Relaxed structures: F-43m ScNiSb(110) on P-3m1 CaMg2As2(10-11)

4 cells of ScNiSb(110) on 3 of CaMg2As2(10-11), with [1-10] along [2-1-1-3]; the film is strained by +4.8% and −4.3% in the plane and +0.1% along its normal. The learned potential PET-MAD placed the film on the substrate, for up to three pairs of terminations. DFT then relaxed up to 6 Å on each side of the interface, with the rest of the substrate held and the rest of the film rigid, and the same atoms of each slab alone.

The interface (36 As, 18 Ca, 36 Mg, 44 Ni, 44 Sb and 44 Sc atoms), relaxed in r2SCAN+rVV10:
222
Lattice="2.1677 8.031 0 -13.0063 0 0 0 0 56" pbc="T T F"
Mg -10.84 3.81 7.09
Mg -6.505 3.81 7.09
Mg -2.169 3.81 7.09
As -8.672 5.143 7.523
As -4.336 5.143 7.523
As -0.001 5.143 7.523
Ca -10.839 7.335 7.89
Ca -6.504 7.335 7.89
Ca -2.168 7.335 7.89
As -10.84 1.392 8.068
As -6.505 1.392 8.068
As -2.17 1.392 8.068
Mg -8.672 2.651 8.886
Mg -4.337 2.651 8.886
Mg -0.001 2.651 8.886
Mg -8.672 5.541 10.142
Mg -4.336 5.541 10.142
Mg -0.001 5.541 10.142
As -10.84 6.877 10.867
As -6.505 6.877 10.867
As -2.169 6.877 10.867
Ca -10.839 1.017 11.151
Ca -6.503 1.017 11.151
Ca -2.168 1.017 11.151
As -8.672 3.16 11.465
As -4.336 3.16 11.465
As -0.001 3.16 11.465
Mg -10.839 4.477 12.15
Mg -6.503 4.477 12.15
Mg -2.168 4.477 12.15
Mg -10.839 7.329 13.474
Mg -6.503 7.329 13.474
Mg -2.168 7.329 13.474
As -10.839 0.606 14.197
As -6.503 0.606 14.197
As -2.168 0.606 14.197
Ca -8.671 2.765 14.472
Ca -4.335 2.765 14.472
Ca 0 2.765 14.472
As -10.839 4.924 14.746
As -6.503 4.924 14.746
As -2.168 4.924 14.746
Mg -8.671 6.232 15.469
Mg -4.335 6.232 15.469
Mg 0 6.232 15.469
Mg -10.839 1.053 16.793
Mg -6.503 1.053 16.793
Mg -2.168 1.053 16.793
As -8.671 2.362 17.516
As -4.335 2.362 17.516
As 0 2.362 17.516
Ca -10.839 4.52 17.791
Ca -6.503 4.52 17.791
Ca -2.168 4.52 17.791
As -8.671 6.679 18.065
As -4.335 6.679 18.065
As 0 6.679 18.065
Mg -10.839 7.988 18.788
Mg -6.503 7.988 18.788
Mg -2.168 7.988 18.788
Mg -8.671 2.808 20.112
Mg -4.335 2.808 20.112
Mg 0 2.808 20.112
As -6.52 4.124 20.716
As -10.866 4.147 20.888
As -2.129 4.082 20.904
Ca -4.335 6.261 21.045
Ca -8.679 6.291 21.111
Ca -0.006 6.297 21.084
As -8.665 0.387 21.337
As -4.315 0.431 21.407
As -0.011 0.392 21.447
Mg -6.546 1.747 22.015
Mg -10.794 1.702 22.1
Mg -2.15 1.704 22.264
Mg -6.533 4.616 23.264
Mg -10.854 4.677 23.502
Mg -2.159 4.677 23.468
As -4.362 5.824 23.91
As -8.614 5.967 24.189
Ca -2.488 7.982 24.349
Ca -6.359 7.904 24.39
As -6.61 2.251 24.586
Ca -10.723 7.979 24.588
As -10.664 2.106 24.663
As -0.153 5.875 24.716
As -2.233 1.959 25.126
Mg 0.07 3.293 25.179
Mg -4.465 3.493 25.215
Mg -8.651 3.629 25.195
Sc -7.922 5.917 27.142
Ni -6.949 3.148 27.16
Ni -1 1.315 27.347
Sc -9.02 1.585 27.338
Ni 0.106 5.254 27.267
Sc -0.769 7.755 27.303
Sb -5.87 0.632 27.36
Sc -2.052 3.809 27.367
Sb -10.827 6.841 27.441
Sb -4.941 4.85 27.515
Ni -5.875 7.294 27.491
Sb -12.035 2.841 27.686
Sb -8.354 3.773 29.363
Ni -4.39 0.193 29.53
Sb -2.408 1.761 29.508
Ni -10.39 2.245 29.547
Sc -5.432 2.676 29.461
Sc -11.364 4.825 29.549
Sb -1.312 5.775 29.484
Ni -9.297 6.248 29.523
Sb -7.284 7.766 29.545
Sc -12.479 0.711 29.562
Ni -3.348 4.219 29.568
Sc -4.306 6.752 29.571
Sc -8.915 1.746 31.639
Ni -6.89 3.242 31.616
Sc -7.832 5.717 31.634
Sb -5.896 0.75 31.667
Ni -0.922 1.244 31.672
Sb -11.861 2.769 31.675
Sc -1.871 3.738 31.661
Sb -4.827 4.746 31.669
Ni 0.162 5.265 31.661
Sb -10.769 6.773 31.692
Ni -5.8 7.26 31.687
Sc -0.779 7.747 31.657
Ni -4.445 0.226 33.808
Sc -12.44 0.727 33.809
Sb -2.384 1.753 33.807
Ni -10.406 2.233 33.808
Sc -5.395 2.735 33.809
Sb -8.345 3.761 33.807
Ni -3.361 4.241 33.808
Sc -11.357 4.742 33.809
Sb -1.3 5.769 33.807
Ni -9.322 6.249 33.808
Sc -4.311 6.75 33.809
Sb -7.261 7.776 33.807
Sb -5.906 0.749 35.954
Ni -0.922 1.23 35.955
Sc -8.918 1.731 35.956
Sb -11.867 2.757 35.954
Ni -6.884 3.237 35.955
Sc -1.873 3.738 35.956
Sb -4.822 4.765 35.954
Ni 0.161 5.245 35.955
Sc -7.834 5.746 35.956
Sb -10.784 6.772 35.954
Ni -5.8 7.253 35.955
Sc -0.789 7.754 35.956
Ni -4.445 0.226 38.103
Sc -12.44 0.727 38.103
Sb -2.384 1.753 38.102
Ni -10.406 2.233 38.103
Sc -5.395 2.735 38.103
Sb -8.345 3.761 38.102
Ni -3.361 4.241 38.103
Sc -11.357 4.742 38.103
Sb -1.3 5.769 38.102
Ni -9.322 6.249 38.103
Sc -4.311 6.75 38.103
Sb -7.261 7.776 38.102
Sb -5.906 0.749 40.249
Ni -0.922 1.23 40.25
Sb -11.867 2.757 40.249
Ni -6.884 3.237 40.25
Sb -4.822 4.765 40.249
Ni 0.161 5.245 40.25
Sb -10.784 6.772 40.249
Ni -5.8 7.253 40.25
Sc -8.918 1.731 40.25
Sc -1.873 3.738 40.25
Sc -7.834 5.746 40.25
Sc -0.789 7.754 40.25
Ni -4.445 0.226 42.397
Sc -12.44 0.727 42.398
Sb -2.384 1.753 42.396
Ni -10.406 2.233 42.397
Sc -5.395 2.735 42.398
Sb -8.345 3.761 42.396
Ni -3.361 4.241 42.397
Sc -11.357 4.742 42.398
Sb -1.3 5.769 42.396
Ni -9.322 6.249 42.397
Sc -4.311 6.75 42.398
Sb -7.261 7.776 42.396
Sb -5.903 0.749 44.528
Ni -0.921 1.235 44.522
Sc -8.92 1.732 44.522
Sb -11.864 2.757 44.528
Ni -6.882 3.243 44.522
Sc -1.875 3.74 44.522
Sb -4.819 4.765 44.528
Ni 0.163 5.25 44.522
Sc -7.836 5.748 44.522
Sb -10.78 6.772 44.528
Ni -5.798 7.258 44.522
Sc -0.791 7.755 44.522
Ni -4.44 0.226 46.654
Sc -12.435 0.721 46.691
Sb -2.4 1.763 46.658
Ni -10.401 2.234 46.654
Sc -5.39 2.729 46.691
Sb -8.361 3.771 46.658
Ni -3.356 4.242 46.654
Sc -11.351 4.736 46.691
Sb -1.316 5.779 46.658
Ni -9.317 6.249 46.654
Sc -4.306 6.744 46.691
Sb -7.278 7.787 46.658
Ni -0.859 1.223 48.625
Ni -6.82 3.231 48.625
Ni 0.225 5.238 48.625
Ni -5.736 7.246 48.625
Sc -8.89 1.731 48.77
Sc -1.845 3.739 48.77
Sc -7.806 5.747 48.77
Sc -0.761 7.755 48.77
Sb -5.892 0.781 48.95
Sb -11.853 2.789 48.95
Sb -4.808 4.796 48.95
Sb -10.769 6.804 48.95

The strained slab of F-43m ScNiSb(110) alone (44 Ni, 44 Sb and 44 Sc atoms), relaxed in r2SCAN+rVV10:
132
Lattice="2.1677 8.031 0 -13.0063 0 0 0 0 35.84" pbc="T T F"
Sb -5.866 0.775 7.08
Sb -11.827 2.783 7.08
Sb -4.782 4.79 7.08
Sb -10.743 6.798 7.08
Sc -8.859 1.727 7.242
Sc -1.814 3.735 7.242
Sc -7.775 5.743 7.242
Sc -0.73 7.75 7.242
Ni -0.862 1.241 7.403
Ni -6.823 3.248 7.403
Ni 0.222 5.256 7.403
Ni -5.739 7.264 7.403
Ni -4.39 0.203 9.344
Sc -12.433 0.715 9.319
Sb -2.398 1.759 9.345
Ni -10.351 2.211 9.344
Sc -5.388 2.723 9.319
Sb -8.36 3.767 9.345
Ni -3.306 4.218 9.344
Sc -11.349 4.731 9.319
Sb -1.315 5.775 9.345
Ni -9.267 6.226 9.344
Sc -4.304 6.738 9.319
Sb -7.276 7.782 9.345
Sb -5.899 0.744 11.477
Ni -0.92 1.238 11.494
Sc -8.913 1.726 11.482
Sb -11.86 2.752 11.477
Ni -6.881 3.246 11.494
Sc -1.868 3.733 11.482
Sb -4.815 4.759 11.477
Ni 0.164 5.253 11.494
Sc -7.829 5.741 11.482
Sb -10.776 6.767 11.477
Ni -5.798 7.261 11.494
Sc -0.784 7.749 11.482
Ni -4.446 0.222 13.627
Sc -12.441 0.723 13.628
Sb -2.385 1.749 13.626
Ni -10.407 2.229 13.627
Sc -5.396 2.731 13.628
Sb -8.346 3.757 13.626
Ni -3.362 4.237 13.627
Sc -11.357 4.738 13.628
Sb -1.301 5.765 13.626
Ni -9.323 6.245 13.627
Sc -4.312 6.746 13.628
Sb -7.262 7.772 13.626
Sb -5.907 0.745 15.773
Ni -0.923 1.226 15.774
Sc -8.919 1.727 15.775
Sb -11.868 2.753 15.773
Ni -6.884 3.233 15.774
Sc -1.874 3.734 15.775
Sb -4.823 4.761 15.773
Ni 0.161 5.241 15.774
Sc -7.835 5.742 15.775
Sb -10.784 6.768 15.773
Ni -5.801 7.249 15.774
Sc -0.79 7.75 15.775
Ni -4.446 0.222 17.922
Sc -12.441 0.723 17.922
Sb -2.385 1.749 17.921
Ni -10.407 2.229 17.922
Sc -5.396 2.731 17.922
Sb -8.346 3.757 17.921
Ni -3.362 4.237 17.922
Sc -11.357 4.738 17.922
Sb -1.301 5.765 17.921
Ni -9.323 6.245 17.922
Sc -4.312 6.746 17.922
Sb -7.262 7.772 17.921
Sb -5.907 0.745 20.068
Ni -0.923 1.226 20.069
Sc -8.919 1.727 20.07
Sb -11.868 2.753 20.068
Ni -6.884 3.233 20.069
Sc -1.874 3.734 20.07
Sb -4.823 4.761 20.068
Ni 0.161 5.241 20.069
Sc -7.835 5.742 20.07
Sb -10.784 6.768 20.068
Ni -5.801 7.249 20.069
Sc -0.79 7.75 20.07
Ni -4.446 0.222 22.216
Sc -12.441 0.723 22.217
Sb -2.385 1.749 22.215
Ni -10.407 2.229 22.216
Sc -5.396 2.731 22.217
Sb -8.346 3.757 22.215
Ni -3.362 4.237 22.216
Sc -11.357 4.738 22.217
Sb -1.301 5.765 22.215
Ni -9.323 6.245 22.216
Sc -4.312 6.746 22.217
Sb -7.262 7.772 22.215
Sb -5.904 0.745 24.347
Ni -0.922 1.231 24.341
Sc -8.921 1.728 24.341
Sb -11.865 2.753 24.347
Ni -6.883 3.239 24.341
Sc -1.876 3.736 24.341
Sb -4.82 4.761 24.347
Ni 0.162 5.246 24.341
Sc -7.837 5.744 24.341
Sb -10.781 6.769 24.347
Ni -5.799 7.254 24.341
Sc -0.792 7.751 24.341
Ni -4.441 0.222 26.473
Sc -12.436 0.717 26.51
Sb -2.401 1.759 26.477
Ni -10.402 2.23 26.473
Sc -5.391 2.725 26.51
Sb -8.362 3.767 26.477
Ni -3.357 4.238 26.473
Sc -11.352 4.732 26.51
Sb -1.317 5.775 26.477
Ni -9.318 6.245 26.473
Sc -4.307 6.74 26.51
Sb -7.278 7.782 26.477
Ni -0.86 1.219 28.444
Ni -6.821 3.227 28.444
Ni 0.224 5.234 28.444
Ni -5.737 7.242 28.444
Sc -8.891 1.727 28.589
Sc -1.846 3.735 28.589
Sc -7.807 5.743 28.589
Sc -0.762 7.75 28.589
Sb -5.893 0.777 28.769
Sb -11.854 2.785 28.769
Sb -4.809 4.792 28.769
Sb -10.77 6.8 28.769
